Relaxed structures from a DFT study of these cases:
- methylsilane adsorbed on amorphous Al2O3 with 7.2 OH per nm²
- the reaction O-H* + SiH3Me → O-SiH2Me* + H2 (SiH3Me = methylsilane) on amorphous Al2O3 with 7.2 OH per nm²
- the reaction SiH3Me → SiH2Me* + H* (SiH3Me = methylsilane) on amorphous Al2O3 with 7.2 OH per nm²

They can include metastable forms and reference structures, such as a clean host or a free molecule. Learned potentials proposed many of the starting structures, and made any amorphous part.

A slab (Al36CH20O61Si), relaxed in r2SCAN+rVV10 with the first 52 atoms held:
119
Lattice="10.3634 0 0 -0.0736 10.699 0 0 0 30" pbc="T T F"
H 0.559 4.656 6
H 9.607 0.713 6.198
H 5.632 10.403 6.731
O 0.467 5.129 6.828
O 9.748 10.666 6.761
H 9.216 6.821 7.071
O 5.081 10.394 7.52
H 5.85 3.325 7.611
H 1.074 0.032 7.696
O 8.667 6.339 7.703
O 9.895 2.857 7.856
O 7.309 9.059 7.923
O 7.394 1.112 8.008
O 5.21 2.731 8.013
O 2.407 3.369 8.13
Al 9.449 4.684 8.081
Al 1.776 5.05 8.104
O 2.843 6.349 8.106
Al 8.641 10.293 8.097
O 1.708 0.529 8.281
Al 1.059 2.227 8.485
Al 5.694 1.061 8.626
O 7.882 4.029 8.639
O 9.609 8.793 8.656
Al 8.473 2.212 8.85
Al 5.698 9.097 8.78
Al 8.071 7.672 8.858
O 3.776 9.044 9.201
Al 3.864 3.176 9.336
O 0.419 4.942 9.326
O 9.387 0.712 9.424
Al 3.141 7.388 9.432
O 4.031 1.361 9.509
O 6.329 7.542 9.528
Al 2.936 10.63 9.5
O 5.972 10.427 9.972
Al 6.879 4.149 10.114
O 0.801 2.328 10.245
O 5.134 4.168 10.174
Al 10.305 8.272 10.16
O 1.593 7.613 10.329
O 9.011 7.104 10.36
O 7.605 2.534 10.503
O 2.728 4.054 10.619
Al 0.226 0.58 10.739
O 4.096 6.629 10.674
Al 0.954 4.024 10.782
O 1.936 10.629 10.955
O 7.274 5.504 11.122
Al 5.875 6.843 11.183
O 9.971 9.604 11.252
Al 4.009 4.947 11.604
Al 5.878 10.121 11.64
Al 8.893 5.928 11.704
O 10.069 4.556 11.958
Al 8.007 1.816 12.094
Al 1.993 7.28 12.079
O 9.728 1.31 12.21
O 6.366 8.452 12.193
O 4.381 10.549 12.498
O 6.871 0.553 12.585
O 2.479 5.655 12.567
O 5.236 5.973 12.618
O 0.285 7.438 12.671
Al 2.548 10.404 12.682
O 4.487 3.603 12.814
Al 10.103 9.143 12.902
O 2.752 8.533 13.062
O 7.601 3.116 13.179
O 2.296 1.451 13.28
O 8.628 5.933 13.511
O 0.896 10.241 13.527
Al 0.382 1.226 13.728
Al 3.501 2.547 13.802
Al 6.009 3.341 13.811
Al 9.705 4.352 13.833
Al 7.074 8.515 13.87
Al 5.363 0.232 14.037
O 8.822 8.616 13.953
Al 2.259 5.402 14.297
Al 5.145 6.152 14.32
O 0.211 2.891 14.367
O 5.054 1.909 14.499
Al 9.957 7.054 14.454
O 0.56 5.527 14.556
O 2.582 3.722 14.805
O 6.5 7.152 14.801
O 6.623 9.987 14.791
H 1.628 3.344 14.856
O 6.037 4.726 14.933
O 3.504 6.555 14.884
Al 2.856 8.349 14.93
O 3.9 9.977 14.903
O 9.434 0.836 14.965
Al 7.654 5.638 15.098
O 0.995 8.053 15.169
O 8.645 4.166 15.354
Al 8.028 10.659 15.689
Al 9.229 2.517 15.769
O 8.861 6.766 15.943
H 3.912 10.097 15.87
H 2.01 1.106 16.111
H 0.892 8.277 16.103
O 7.595 1.605 16.272
H 8.565 7.612 16.342
O 2.991 8.578 16.699
O 8.406 9.418 16.845
H 6.968 1.872 16.944
O 10.113 2.508 17.263
H 3.176 7.824 17.257
Si 2.42 1.202 17.539
H 3.835 0.709 17.567
H -0.017 3.356 17.641
H 8.991 9.63 17.574
H 2.485 2.625 17.949
H 1.343 9.806 18.303
H 0.344 0.514 18.63
C 1.368 0.14 18.65
H 1.732 0.167 19.679

A slab (Al36CH20O61Si), relaxed in r2SCAN+rVV10 with the first 52 atoms held:
119
Lattice="10.3634 0 0 -0.0736 10.699 0 0 0 30" pbc="T T F"
H 0.559 4.656 6
H 9.607 0.713 6.198
H 5.632 10.403 6.731
O 0.467 5.129 6.828
O 9.748 10.666 6.761
H 9.216 6.821 7.071
O 5.081 10.394 7.52
H 5.85 3.325 7.611
H 1.074 0.032 7.696
O 8.667 6.339 7.703
O 9.895 2.857 7.856
O 7.309 9.059 7.923
O 7.394 1.112 8.008
O 5.21 2.731 8.013
O 2.407 3.369 8.13
Al 9.449 4.684 8.081
Al 1.776 5.05 8.104
O 2.843 6.349 8.106
Al 8.641 10.293 8.097
O 1.708 0.529 8.281
Al 1.059 2.227 8.485
Al 5.694 1.061 8.626
O 7.882 4.029 8.639
O 9.609 8.793 8.656
Al 8.473 2.212 8.85
Al 5.698 9.097 8.78
Al 8.071 7.672 8.858
O 3.776 9.044 9.201
Al 3.864 3.176 9.336
O 0.419 4.942 9.326
O 9.387 0.712 9.424
Al 3.141 7.388 9.432
O 4.031 1.361 9.509
O 6.329 7.542 9.528
Al 2.936 10.63 9.5
O 5.972 10.427 9.972
Al 6.879 4.149 10.114
O 0.801 2.328 10.245
O 5.134 4.168 10.174
Al 10.305 8.272 10.16
O 1.593 7.613 10.329
O 9.011 7.104 10.36
O 7.605 2.534 10.503
O 2.728 4.054 10.619
Al 0.226 0.58 10.739
O 4.096 6.629 10.674
Al 0.954 4.024 10.782
O 1.936 10.629 10.955
O 7.274 5.504 11.122
Al 5.875 6.843 11.183
O 9.971 9.604 11.252
Al 4.009 4.947 11.604
Al 5.878 10.118 11.638
Al 8.895 5.928 11.706
O 10.07 4.554 11.961
Al 8.005 1.816 12.094
Al 1.99 7.278 12.079
O 9.726 1.314 12.205
O 6.369 8.451 12.193
O 4.38 10.548 12.488
O 6.868 0.553 12.584
O 2.478 5.654 12.567
O 5.235 5.976 12.621
O 0.281 7.434 12.67
Al 2.547 10.403 12.685
O 4.488 3.605 12.809
Al 10.103 9.14 12.903
O 2.746 8.533 13.063
O 7.599 3.116 13.179
O 2.293 1.451 13.277
O 8.628 5.929 13.515
O 0.892 10.242 13.528
Al 0.376 1.228 13.722
Al 3.499 2.548 13.791
Al 6.007 3.345 13.809
Al 9.708 4.351 13.838
Al 7.073 8.514 13.871
Al 5.366 0.236 14.024
O 8.822 8.614 13.956
Al 2.26 5.402 14.297
Al 5.141 6.157 14.323
O 0.216 2.889 14.373
O 5.053 1.911 14.489
Al 9.953 7.052 14.459
O 0.561 5.529 14.558
O 2.584 3.721 14.8
O 6.499 7.152 14.803
O 6.618 9.987 14.789
O 9.413 0.841 14.943
H 1.629 3.342 14.852
O 6.033 4.727 14.933
O 3.497 6.561 14.885
Al 2.851 8.356 14.933
O 3.887 9.997 14.883
Al 7.651 5.633 15.101
O 0.988 8.058 15.174
O 8.646 4.159 15.357
Al 8.023 10.66 15.688
Al 9.228 2.508 15.774
H 3.892 10.123 15.847
O 8.858 6.76 15.946
H 0.826 8.409 16.058
H 2.089 1.112 16.24
O 7.59 1.598 16.292
H 8.563 7.603 16.35
O 3.028 8.625 16.688
O 8.418 9.418 16.837
H 4.893 1.473 17.023
H 7.055 1.819 17.055
O 10.105 2.456 17.269
H 2.98 7.884 17.29
Si 2.503 1.447 17.631
H 8.941 9.655 17.605
H 10.33 3.284 17.692
C 4.32 0.999 17.825
H 4.407 10.618 17.794
H 2.388 2.908 17.856
H 1.683 0.693 18.605
H 4.703 1.364 18.782

A slab (Al36CH20O61Si), relaxed in r2SCAN+rVV10 with the first 52 atoms held:
119
Lattice="10.3634 0 0 -0.0736 10.699 0 0 0 30" pbc="T T F"
H 0.559 4.656 6
H 9.607 0.713 6.198
H 5.632 10.403 6.731
O 0.467 5.129 6.828
O 9.748 10.666 6.761
H 9.216 6.821 7.071
O 5.081 10.394 7.52
H 5.85 3.325 7.611
H 1.074 0.032 7.696
O 8.667 6.339 7.703
O 9.895 2.857 7.856
O 7.309 9.059 7.923
O 7.394 1.112 8.008
O 5.21 2.731 8.013
O 2.407 3.369 8.13
Al 9.449 4.684 8.081
Al 1.776 5.05 8.104
O 2.843 6.349 8.106
Al 8.641 10.293 8.097
O 1.708 0.529 8.281
Al 1.059 2.227 8.485
Al 5.694 1.061 8.626
O 7.882 4.029 8.639
O 9.609 8.793 8.656
Al 8.473 2.212 8.85
Al 5.698 9.097 8.78
Al 8.071 7.672 8.858
O 3.776 9.044 9.201
Al 3.864 3.176 9.336
O 0.419 4.942 9.326
O 9.387 0.712 9.424
Al 3.141 7.388 9.432
O 4.031 1.361 9.509
O 6.329 7.542 9.528
Al 2.936 10.63 9.5
O 5.972 10.427 9.972
Al 6.879 4.149 10.114
O 0.801 2.328 10.245
O 5.134 4.168 10.174
Al 10.305 8.272 10.16
O 1.593 7.613 10.329
O 9.011 7.104 10.36
O 7.605 2.534 10.503
O 2.728 4.054 10.619
Al 0.226 0.58 10.739
O 4.096 6.629 10.674
Al 0.954 4.024 10.782
O 1.936 10.629 10.955
O 7.274 5.504 11.122
Al 5.875 6.843 11.183
O 9.971 9.604 11.252
Al 4.009 4.947 11.604
Al 5.891 10.124 11.643
Al 8.889 5.937 11.711
O 10.049 4.545 11.954
Al 8.025 1.817 12.086
Al 1.989 7.264 12.079
O 9.751 1.329 12.21
O 6.372 8.449 12.196
O 4.389 10.533 12.503
O 6.891 0.561 12.575
O 2.475 5.646 12.567
O 5.233 5.973 12.618
O 0.265 7.419 12.659
Al 2.553 10.392 12.685
O 4.521 3.561 12.762
Al 10.093 9.123 12.896
O 2.737 8.529 13.058
O 7.665 3.125 13.19
O 2.31 1.426 13.326
O 8.602 5.924 13.53
O 0.882 10.22 13.529
Al 0.403 1.2 13.709
Al 3.499 2.586 13.829
Al 6.027 3.33 13.768
Al 9.639 4.351 13.81
Al 7.061 8.493 13.877
Al 5.341 0.228 14.048
O 8.812 8.62 13.957
Al 2.263 5.348 14.309
Al 5.138 6.131 14.322
O 0.291 2.908 14.356
Al 9.961 7.026 14.444
O 5.08 1.91 14.496
O 0.542 5.496 14.528
H 1.238 3.251 14.652
O 2.619 3.73 14.797
O 6.486 7.143 14.829
O 6.619 9.987 14.784
O 9.401 0.909 14.912
O 6.048 4.702 14.895
O 3.498 6.554 14.877
Al 2.853 8.321 14.926
O 3.888 9.977 14.913
Al 7.634 5.628 15.18
O 0.994 8.032 15.161
O 8.661 4.135 15.374
Al 8.047 10.647 15.642
Al 9.187 2.502 15.857
O 8.89 6.776 15.942
H 3.9 10.028 15.886
H 0.866 8.3 16.08
H 8.609 7.638 16.322
O 7.629 1.555 16.364
O 3.005 8.581 16.694
O 8.49 9.415 16.784
H 6.952 1.796 16.996
H 6.889 5.379 17.156
O 10.122 2.436 17.301
H 3.163 7.824 17.256
H 0.529 2.991 17.414
H 8.975 9.671 17.569
H 9.767 5.732 18.25
Si 7.336 5.861 18.506
H 7.223 7.338 18.484
H 9.123 4.176 18.769
C 9.041 5.256 18.911
H 6.311 5.314 19.434
H 9.291 5.494 19.947

A slab (Al36CH20O61Si), relaxed in r2SCAN+rVV10 with the first 52 atoms held:
119
Lattice="10.3634 0 0 -0.0736 10.699 0 0 0 30" pbc="T T F"
H 0.559 4.656 6
H 9.607 0.713 6.198
H 5.632 10.403 6.731
O 0.467 5.129 6.828
O 9.748 10.666 6.761
H 9.216 6.821 7.071
O 5.081 10.394 7.52
H 5.85 3.325 7.611
H 1.074 0.032 7.696
O 8.667 6.339 7.703
O 9.895 2.857 7.856
O 7.309 9.059 7.923
O 7.394 1.112 8.008
O 5.21 2.731 8.013
O 2.407 3.369 8.13
Al 9.449 4.684 8.081
Al 1.776 5.05 8.104
O 2.843 6.349 8.106
Al 8.641 10.293 8.097
O 1.708 0.529 8.281
Al 1.059 2.227 8.485
Al 5.694 1.061 8.626
O 7.882 4.029 8.639
O 9.609 8.793 8.656
Al 8.473 2.212 8.85
Al 5.698 9.097 8.78
Al 8.071 7.672 8.858
O 3.776 9.044 9.201
Al 3.864 3.176 9.336
O 0.419 4.942 9.326
O 9.387 0.712 9.424
Al 3.141 7.388 9.432
O 4.031 1.361 9.509
O 6.329 7.542 9.528
Al 2.936 10.63 9.5
O 5.972 10.427 9.972
Al 6.879 4.149 10.114
O 0.801 2.328 10.245
O 5.134 4.168 10.174
Al 10.305 8.272 10.16
O 1.593 7.613 10.329
O 9.011 7.104 10.36
O 7.605 2.534 10.503
O 2.728 4.054 10.619
Al 0.226 0.58 10.739
O 4.096 6.629 10.674
Al 0.954 4.024 10.782
O 1.936 10.629 10.955
O 7.274 5.504 11.122
Al 5.875 6.843 11.183
O 9.971 9.604 11.252
Al 4.009 4.947 11.604
Al 5.876 10.12 11.64
Al 8.893 5.928 11.705
O 10.068 4.554 11.958
Al 8.006 1.816 12.092
Al 1.993 7.278 12.079
O 9.727 1.308 12.213
O 6.37 8.452 12.191
O 4.379 10.547 12.501
O 6.868 0.556 12.581
O 2.477 5.651 12.564
O 5.235 5.974 12.617
O 0.286 7.436 12.672
Al 2.546 10.397 12.682
O 4.494 3.601 12.81
Al 10.103 9.139 12.901
O 2.751 8.531 13.066
O 7.605 3.115 13.178
O 2.303 1.436 13.308
O 8.628 5.937 13.511
O 0.893 10.238 13.525
Al 0.377 1.223 13.732
Al 3.506 2.55 13.797
Al 6.014 3.338 13.813
Al 9.704 4.352 13.834
Al 7.077 8.512 13.87
Al 5.372 0.229 14.037
O 8.827 8.615 13.957
Al 2.258 5.393 14.295
Al 5.146 6.149 14.319
O 0.215 2.891 14.369
O 5.055 1.906 14.499
Al 9.96 7.054 14.46
O 0.56 5.528 14.554
H 1.609 3.337 14.83
O 2.573 3.713 14.795
O 6.499 7.152 14.8
O 6.636 9.988 14.782
O 6.04 4.726 14.928
O 3.502 6.543 14.879
Al 2.865 8.335 14.936
O 3.938 9.947 14.914
O 9.457 0.837 14.99
Al 7.653 5.641 15.098
O 1.003 8.053 15.18
O 8.643 4.17 15.348
Al 8.033 10.662 15.689
Al 9.218 2.523 15.783
O 8.861 6.766 15.944
H 3.999 9.992 15.885
H 2.689 1.083 16.087
H 0.869 8.328 16.095
O 7.582 1.609 16.24
H 8.566 7.611 16.347
O 3.051 8.554 16.7
O 8.396 9.412 16.84
H 6.902 1.856 16.871
C 2.595 1.176 17.171
O 10.066 2.558 17.293
H 4.337 3.358 17.32
H 3.146 7.783 17.257
H 1.671 1.723 17.38
H 2.502 0.162 17.567
H 8.864 9.638 17.644
H 5.304 1.204 17.727
H 10.133 3.407 17.729
Si 4.067 2.025 17.918
H 3.907 2.198 19.383

A slab (Al36CH20O61Si), relaxed in r2SCAN+rVV10 with the first 52 atoms held:
119
Lattice="10.3634 0 0 -0.0736 10.699 0 0 0 30" pbc="T T F"
H 0.559 4.656 6
H 9.607 0.713 6.198
H 5.632 10.403 6.731
O 0.467 5.129 6.828
O 9.748 10.666 6.761
H 9.216 6.821 7.071
O 5.081 10.394 7.52
H 5.85 3.325 7.611
H 1.074 0.032 7.696
O 8.667 6.339 7.703
O 9.895 2.857 7.856
O 7.309 9.059 7.923
O 7.394 1.112 8.008
O 5.21 2.731 8.013
O 2.407 3.369 8.13
Al 9.449 4.684 8.081
Al 1.776 5.05 8.104
O 2.843 6.349 8.106
Al 8.641 10.293 8.097
O 1.708 0.529 8.281
Al 1.059 2.227 8.485
Al 5.694 1.061 8.626
O 7.882 4.029 8.639
O 9.609 8.793 8.656
Al 8.473 2.212 8.85
Al 5.698 9.097 8.78
Al 8.071 7.672 8.858
O 3.776 9.044 9.201
Al 3.864 3.176 9.336
O 0.419 4.942 9.326
O 9.387 0.712 9.424
Al 3.141 7.388 9.432
O 4.031 1.361 9.509
O 6.329 7.542 9.528
Al 2.936 10.63 9.5
O 5.972 10.427 9.972
Al 6.879 4.149 10.114
O 0.801 2.328 10.245
O 5.134 4.168 10.174
Al 10.305 8.272 10.16
O 1.593 7.613 10.329
O 9.011 7.104 10.36
O 7.605 2.534 10.503
O 2.728 4.054 10.619
Al 0.226 0.58 10.739
O 4.096 6.629 10.674
Al 0.954 4.024 10.782
O 1.936 10.629 10.955
O 7.274 5.504 11.122
Al 5.875 6.843 11.183
O 9.971 9.604 11.252
Al 4.009 4.947 11.604
Al 5.887 10.124 11.643
Al 8.89 5.932 11.699
O 10.052 4.544 11.949
Al 8.017 1.817 12.088
Al 1.989 7.266 12.083
O 9.745 1.327 12.213
O 6.37 8.449 12.193
O 4.388 10.533 12.505
O 6.893 0.553 12.577
O 2.479 5.65 12.573
O 5.237 5.97 12.618
O 0.269 7.427 12.666
Al 2.551 10.395 12.689
O 4.516 3.568 12.771
Al 10.089 9.127 12.896
O 2.735 8.532 13.062
O 7.638 3.124 13.182
O 2.307 1.425 13.325
O 8.61 5.927 13.508
O 0.877 10.222 13.535
Al 0.397 1.202 13.716
Al 3.491 2.588 13.831
Al 6.015 3.329 13.785
Al 9.667 4.354 13.805
Al 7.061 8.506 13.873
O 8.812 8.617 13.96
Al 5.336 0.231 14.052
O 0.3 2.911 14.345
Al 2.267 5.355 14.319
Al 5.135 6.135 14.321
O 5.069 1.911 14.499
O 0.543 5.506 14.519
Al 9.963 7.037 14.452
H 1.244 3.25 14.661
O 2.62 3.736 14.798
O 6.49 7.145 14.81
O 6.612 9.99 14.789
O 9.4 0.917 14.932
O 6.051 4.713 14.917
O 3.503 6.566 14.876
Al 2.844 8.325 14.927
O 3.87 9.985 14.911
Al 7.647 5.627 15.094
O 0.992 8.036 15.179
O 8.658 4.138 15.344
Al 8.036 10.657 15.66
Al 9.175 2.514 15.866
O 8.86 6.745 15.941
H 3.85 10.054 15.883
H 0.915 8.168 16.134
H 8.567 7.598 16.325
O 7.602 1.57 16.355
O 2.971 8.558 16.708
O 8.447 9.417 16.803
H 7.014 1.778 17.08
H 1.352 5.75 17.143
H 3.444 7.902 17.221
O 10.117 2.471 17.297
H 9.045 9.635 17.52
H 0.267 3.227 17.581
H 0.864 8.546 18.378
H 9.727 7.584 18.508
Si 1.369 6.143 18.575
C 0.384 7.7 18.876
H 2.786 6.327 18.991
H 0.811 5.007 19.356
H 0.337 7.924 19.942

A slab (Al36CH20O61Si), relaxed in r2SCAN+rVV10 with the first 52 atoms held:
119
Lattice="10.3634 0 0 -0.0736 10.699 0 0 0 30" pbc="T T F"
H 0.559 4.656 6
H 9.607 0.713 6.198
H 5.632 10.403 6.731
O 0.467 5.129 6.828
O 9.748 10.666 6.761
H 9.216 6.821 7.071
O 5.081 10.394 7.52
H 5.85 3.325 7.611
H 1.074 0.032 7.696
O 8.667 6.339 7.703
O 9.895 2.857 7.856
O 7.309 9.059 7.923
O 7.394 1.112 8.008
O 5.21 2.731 8.013
O 2.407 3.369 8.13
Al 9.449 4.684 8.081
Al 1.776 5.05 8.104
O 2.843 6.349 8.106
Al 8.641 10.293 8.097
O 1.708 0.529 8.281
Al 1.059 2.227 8.485
Al 5.694 1.061 8.626
O 7.882 4.029 8.639
O 9.609 8.793 8.656
Al 8.473 2.212 8.85
Al 5.698 9.097 8.78
Al 8.071 7.672 8.858
O 3.776 9.044 9.201
Al 3.864 3.176 9.336
O 0.419 4.942 9.326
O 9.387 0.712 9.424
Al 3.141 7.388 9.432
O 4.031 1.361 9.509
O 6.329 7.542 9.528
Al 2.936 10.63 9.5
O 5.972 10.427 9.972
Al 6.879 4.149 10.114
O 0.801 2.328 10.245
O 5.134 4.168 10.174
Al 10.305 8.272 10.16
O 1.593 7.613 10.329
O 9.011 7.104 10.36
O 7.605 2.534 10.503
O 2.728 4.054 10.619
Al 0.226 0.58 10.739
O 4.096 6.629 10.674
Al 0.954 4.024 10.782
O 1.936 10.629 10.955
O 7.274 5.504 11.122
Al 5.875 6.843 11.183
O 9.971 9.604 11.252
Al 4.009 4.947 11.604
Al 5.888 10.124 11.641
Al 8.893 5.936 11.7
O 10.052 4.545 11.952
Al 8.018 1.818 12.089
Al 1.985 7.268 12.081
O 9.745 1.324 12.22
O 6.372 8.45 12.191
O 4.389 10.537 12.496
O 6.889 0.557 12.576
O 2.475 5.651 12.567
O 5.234 5.971 12.622
O 0.261 7.417 12.657
Al 2.553 10.395 12.684
O 4.518 3.564 12.765
Al 10.097 9.121 12.898
O 2.731 8.533 13.059
O 7.637 3.123 13.186
O 2.306 1.428 13.305
O 8.606 5.925 13.511
O 0.881 10.222 13.534
Al 0.408 1.203 13.72
Al 3.489 2.584 13.823
Al 6.011 3.331 13.781
Al 9.666 4.358 13.808
Al 7.062 8.504 13.871
Al 5.346 0.23 14.042
O 8.813 8.616 13.96
O 0.296 2.915 14.342
Al 2.261 5.359 14.309
Al 5.122 6.142 14.326
O 5.067 1.909 14.5
O 0.541 5.51 14.532
Al 9.951 7.036 14.458
H 1.237 3.252 14.663
O 2.622 3.742 14.781
O 6.485 7.143 14.805
O 6.627 9.991 14.781
O 6.039 4.713 14.92
O 3.486 6.57 14.883
Al 2.841 8.338 14.934
O 3.908 9.957 14.897
O 9.428 0.914 14.961
Al 7.635 5.63 15.093
O 0.972 8.042 15.163
O 8.649 4.14 15.35
Al 8.044 10.651 15.656
Al 9.166 2.514 15.859
O 8.848 6.739 15.944
H 3.909 10.074 15.865
H 0.829 8.385 16.054
H 2.203 1.154 16.186
O 7.59 1.565 16.329
H 8.565 7.586 16.348
O 2.958 8.633 16.693
O 8.48 9.416 16.796
H 6.877 1.799 16.923
H 3.846 3.57 17.222
O 10.151 2.521 17.275
H 2.971 7.898 17.304
H 4.115 0.667 17.52
Si 2.79 1.364 17.536
H 8.977 9.665 17.576
H 10.233 3.34 17.761
H 2.196 3.75 17.804
C 3.107 3.164 17.915
H 1.949 0.697 18.555
H 3.48 3.28 18.935

A slab (Al36H14O61), relaxed in r2SCAN+rVV10 with the first 52 atoms held:
111
Lattice="10.3634 0 0 -0.0736 10.699 0 0 0 30" pbc="T T F"
H 0.559 4.656 6
H 9.607 0.713 6.198
H 5.632 10.403 6.731
O 0.467 5.129 6.828
O 9.748 10.666 6.761
H 9.216 6.821 7.071
O 5.081 10.394 7.52
H 5.85 3.325 7.611
H 1.074 0.032 7.696
O 8.667 6.339 7.703
O 9.895 2.857 7.856
O 7.309 9.059 7.923
O 7.394 1.112 8.008
O 5.21 2.731 8.013
O 2.407 3.369 8.13
Al 9.449 4.684 8.081
Al 1.776 5.05 8.104
O 2.843 6.349 8.106
Al 8.641 10.293 8.097
O 1.708 0.529 8.281
Al 1.059 2.227 8.485
Al 5.694 1.061 8.626
O 7.882 4.029 8.639
O 9.609 8.793 8.656
Al 8.473 2.212 8.85
Al 5.698 9.097 8.78
Al 8.071 7.672 8.858
O 3.776 9.044 9.201
Al 3.864 3.176 9.336
O 0.419 4.942 9.326
O 9.387 0.712 9.424
Al 3.141 7.388 9.432
O 4.031 1.361 9.509
O 6.329 7.542 9.528
Al 2.936 10.63 9.5
O 5.972 10.427 9.972
Al 6.879 4.149 10.114
O 0.801 2.328 10.245
O 5.134 4.168 10.174
Al 10.305 8.272 10.16
O 1.593 7.613 10.329
O 9.011 7.104 10.36
O 7.605 2.534 10.503
O 2.728 4.054 10.619
Al 0.226 0.58 10.739
O 4.096 6.629 10.674
Al 0.954 4.024 10.782
O 1.936 10.629 10.955
O 7.274 5.504 11.122
Al 5.875 6.843 11.183
O 9.971 9.604 11.252
Al 4.009 4.947 11.604
Al 5.877 10.121 11.641
Al 8.894 5.928 11.705
O 10.07 4.555 11.959
Al 8.004 1.817 12.093
Al 1.991 7.278 12.08
O 9.727 1.316 12.201
O 6.366 8.452 12.193
O 4.379 10.544 12.501
O 6.87 0.554 12.584
O 2.477 5.652 12.566
O 5.235 5.974 12.619
O 0.282 7.435 12.672
Al 2.545 10.4 12.686
O 4.489 3.603 12.811
Al 10.099 9.139 12.902
O 2.748 8.532 13.068
O 7.6 3.119 13.177
O 2.298 1.443 13.296
O 8.628 5.929 13.514
O 0.888 10.241 13.525
Al 0.372 1.227 13.715
Al 3.502 2.55 13.797
Al 6.01 3.341 13.811
Al 9.707 4.35 13.835
Al 7.071 8.514 13.871
Al 5.357 0.233 14.039
O 8.82 8.613 13.955
Al 2.261 5.395 14.296
Al 5.144 6.153 14.322
O 0.225 2.891 14.364
O 5.054 1.911 14.497
Al 9.955 7.052 14.458
O 0.562 5.528 14.556
H 1.611 3.337 14.827
O 2.576 3.714 14.803
O 6.5 7.15 14.802
O 6.617 9.988 14.79
O 9.41 0.845 14.93
O 6.038 4.725 14.933
O 3.499 6.551 14.882
Al 2.853 8.346 14.936
O 3.883 9.999 14.909
Al 7.655 5.631 15.1
O 0.99 8.057 15.176
O 8.651 4.157 15.355
Al 8.025 10.664 15.683
Al 9.24 2.509 15.779
O 8.859 6.76 15.945
H 3.901 10.075 15.879
H 0.84 8.383 16.072
O 7.6 1.603 16.293
H 8.565 7.603 16.349
O 3.037 8.597 16.69
O 8.417 9.423 16.835
H 7.064 1.846 17.047
O 10.132 2.426 17.255
H 3.009 7.854 17.29
H 0.123 3.221 17.649
H 8.953 9.663 17.592

A slab (Al36H14O61), relaxed in r2SCAN+rVV10 with the first 52 atoms held:
111
Lattice="10.3634 0 0 -0.0736 10.699 0 0 0 30" pbc="T T F"
H 0.559 4.656 6
H 9.607 0.713 6.198
H 5.632 10.403 6.731
O 0.467 5.129 6.828
O 9.748 10.666 6.761
H 9.216 6.821 7.071
O 5.081 10.394 7.52
H 5.85 3.325 7.611
H 1.074 0.032 7.696
O 8.667 6.339 7.703
O 9.895 2.857 7.856
O 7.309 9.059 7.923
O 7.394 1.112 8.008
O 5.21 2.731 8.013
O 2.407 3.369 8.13
Al 9.449 4.684 8.081
Al 1.776 5.05 8.104
O 2.843 6.349 8.106
Al 8.641 10.293 8.097
O 1.708 0.529 8.281
Al 1.059 2.227 8.485
Al 5.694 1.061 8.626
O 7.882 4.029 8.639
O 9.609 8.793 8.656
Al 8.473 2.212 8.85
Al 5.698 9.097 8.78
Al 8.071 7.672 8.858
O 3.776 9.044 9.201
Al 3.864 3.176 9.336
O 0.419 4.942 9.326
O 9.387 0.712 9.424
Al 3.141 7.388 9.432
O 4.031 1.361 9.509
O 6.329 7.542 9.528
Al 2.936 10.63 9.5
O 5.972 10.427 9.972
Al 6.879 4.149 10.114
O 0.801 2.328 10.245
O 5.134 4.168 10.174
Al 10.305 8.272 10.16
O 1.593 7.613 10.329
O 9.011 7.104 10.36
O 7.605 2.534 10.503
O 2.728 4.054 10.619
Al 0.226 0.58 10.739
O 4.096 6.629 10.674
Al 0.954 4.024 10.782
O 1.936 10.629 10.955
O 7.274 5.504 11.122
Al 5.875 6.843 11.183
O 9.971 9.604 11.252
Al 4.009 4.947 11.604
Al 5.886 10.122 11.642
Al 8.892 5.934 11.701
O 10.054 4.546 11.953
Al 8.014 1.817 12.089
Al 1.987 7.267 12.083
O 9.744 1.33 12.209
O 6.372 8.449 12.191
O 4.387 10.534 12.5
O 6.889 0.552 12.577
O 2.476 5.649 12.569
O 5.234 5.972 12.621
O 0.264 7.42 12.661
Al 2.551 10.396 12.689
O 4.511 3.569 12.77
Al 10.094 9.122 12.898
O 2.731 8.533 13.064
O 7.629 3.124 13.178
O 2.306 1.428 13.322
O 8.611 5.926 13.511
O 0.876 10.226 13.533
Al 0.396 1.206 13.71
Al 3.491 2.588 13.832
Al 6.01 3.334 13.782
Al 9.672 4.359 13.809
Al 7.061 8.505 13.872
Al 5.343 0.233 14.044
O 8.812 8.619 13.962
O 0.302 2.915 14.343
Al 2.266 5.354 14.312
Al 5.127 6.141 14.325
O 5.069 1.911 14.497
O 0.547 5.512 14.534
Al 9.955 7.037 14.46
H 1.247 3.25 14.659
O 2.621 3.737 14.8
O 6.488 7.144 14.805
O 6.617 9.99 14.787
O 9.395 0.922 14.918
O 6.044 4.715 14.918
O 3.489 6.568 14.88
Al 2.843 8.335 14.935
O 3.881 9.989 14.905
Al 7.64 5.625 15.093
O 0.976 8.044 15.172
O 8.654 4.134 15.342
Al 8.046 10.648 15.651
Al 9.168 2.509 15.862
O 8.852 6.736 15.942
H 3.884 10.066 15.876
H 0.815 8.397 16.056
H 8.57 7.581 16.349
O 7.611 1.554 16.365
O 3.003 8.62 16.69
O 8.501 9.413 16.784
H 7.009 1.763 17.079
O 10.116 2.463 17.291
H 3.002 7.881 17.295
H 0.314 3.196 17.538
H 8.959 9.668 17.586
